Relaxed surfaces of In3GaS4 (Pm)

Miller indices refer to the conventional cell with roughly a = 4.5 Å, b = 3.9 Å, c = 10.4 Å, beta = 90.3°. A slab's termination, or an adsorbate's site, needn't be the most stable one. Unless it was free, the lattice is the bulk crystal's, which may come from another functional.

A (100) slab (3 Ga, 9 In and 12 S atoms), relaxed in r2SCAN+rVV10 with the first 12 atoms held:
24
Lattice="3.8642 0 0 0 10.4419 0 0 0 29.8253" pbc="T T F"
S 0 3.708 11.703
Ga 0 9.264 12.209
In 1.932 4.098 13.32
S 1.932 9.021 13.589
S 1.932 1.691 14.006
In 1.932 6.644 14.408
In 0 1.274 15.632
S 0 7.104 16.011
S 0 3.753 16.237
Ga 0 9.309 16.743
In 1.932 4.143 17.853
S 1.932 9.066 18.122
S 0 3.948 6.831
In 1.932 3.636 8.206
S 1.932 1.398 9.405
In 1.932 5.909 10.048
In 0 1.195 10.994
S 0 7.218 11.158
In 1.932 6.662 19.089
S 1.932 2.056 19.204
In 0 0.603 20.003
S 0 6.897 20.665
Ga 0 8.974 21.731
S 1.932 9.227 22.891

A (10-1) slab (3 Ga, 9 In and 12 S atoms), relaxed in r2SCAN+rVV10 with the first 8 atoms held:
24
Lattice="3.8642 0 0 0 11.3427 0 0 0 27.992" pbc="T T F"
S 0 6.077 12.475
S 1.932 0.145 12.648
In 1.932 2.626 12.981
Ga 0 7.805 14.028
In 0 10.455 13.972
In 1.932 4.525 14.996
S 1.932 7.031 15.195
S 0 1.143 15.517
S 0 5.281 6.983
S 1.932 1.989 8.23
In 1.932 4.608 8.233
In 0 1.242 9.589
Ga 0 9.998 10.151
S 1.932 8.709 10.351
In 1.932 5.988 10.735
S 0 3.003 11.377
S 0 4.22 16.617
In 1.932 1.155 17.236
S 1.932 9.832 17.39
In 0 8.297 17.727
Ga 0 5.729 18.359
S 1.932 5.177 19.536
In 1.932 2.511 19.717
S 0 2.054 21.06

A (10-2) slab (8 Ga, 24 In and 32 S atoms), relaxed in r2SCAN+rVV10 with the first 32 atoms held:
64
Lattice="7.7285 0 0 0 13.7618 0 0 0 26.6969" pbc="T T F"
S 0 1.991 10.61
S 3.864 1.991 10.61
S 1.932 12.718 11.013
S 5.796 12.718 11.013
In 1.932 5.37 11.139
In 5.796 5.37 11.139
Ga 0 8.79 11.211
Ga 3.864 8.79 11.211
In 0 11.332 11.961
In 3.864 11.332 11.961
In 1.932 1.219 12.083
In 5.796 1.219 12.083
S 1.932 7.699 12.089
S 5.796 7.699 12.089
S 0 4.66 12.647
S 3.864 4.66 12.647
S 0 12.799 14.049
S 3.864 12.799 14.049
S 1.932 9.765 14.453
S 5.796 9.765 14.453
In 1.932 2.417 14.579
In 5.796 2.417 14.579
Ga 0 5.837 14.651
Ga 3.864 5.837 14.651
In 0 8.379 15.401
In 3.864 8.379 15.401
S 1.932 4.746 15.528
S 5.796 4.746 15.528
In 1.932 12.027 15.523
In 5.796 12.027 15.523
S 0 1.707 16.087
S 3.864 1.707 16.087
In 1.932 8.081 6.931
S 1.932 11.012 7.065
S 5.796 11.021 7.053
S 4.07 5.305 7.234
S 7.523 5.305 7.234
S 5.796 1.881 7.383
S 1.932 2.217 7.465
Ga 3.88 12.077 7.647
Ga 7.713 12.077 7.647
In 5.796 7.099 8.258
In 0.083 0.783 8.435
In 3.781 0.783 8.435
In 1.932 4.606 8.453
In 5.796 4.019 8.588
S 0.017 8.449 8.978
S 3.847 8.449 8.978
S 0.21 8.913 17.797
S 3.654 8.913 17.797
Ga 3.896 2.434 18.234
Ga 7.697 2.434 18.234
In 1.932 12.819 18.21
In 5.796 12.619 18.289
In 5.796 8.21 18.484
In 0.127 4.921 18.978
In 3.737 4.921 18.978
S 5.796 1.406 19.106
S 1.932 1.491 19.109
S 0.061 12.075 19.652
S 3.803 12.075 19.652
S 5.796 6.169 19.842
S 1.932 6.243 19.855
In 1.932 9.952 20.263

A (101) slab (3 Ga, 9 In and 12 S atoms), relaxed in r2SCAN+rVV10 with the first 10 atoms held:
24
Lattice="3.8642 0 0 0 11.4244 0 0 0 27.6221" pbc="T T F"
S 1.932 2.948 11.313
S 1.932 11.35 12.165
S 0 5.725 12.543
In 0 3.209 12.972
In 1.932 6.725 13.872
In 1.932 9.493 13.861
Ga 0 1.441 14.946
S 0 10.551 15.149
S 1.932 4.787 15.457
S 1.932 1.765 16.309
S 1.932 0.393 7.077
S 0 3.702 8.106
In 0 1.035 8.353
In 1.932 4.542 9.387
In 1.932 7.277 10.09
S 0 8.766 10.643
Ga 0 11.239 10.714
In 0 4.739 17.161
S 0 7.475 17.222
In 1.932 8.968 17.659
In 1.932 0.268 18.317
Ga 0 3.541 19.542
S 0 1.124 19.609
S 1.932 4.121 20.593
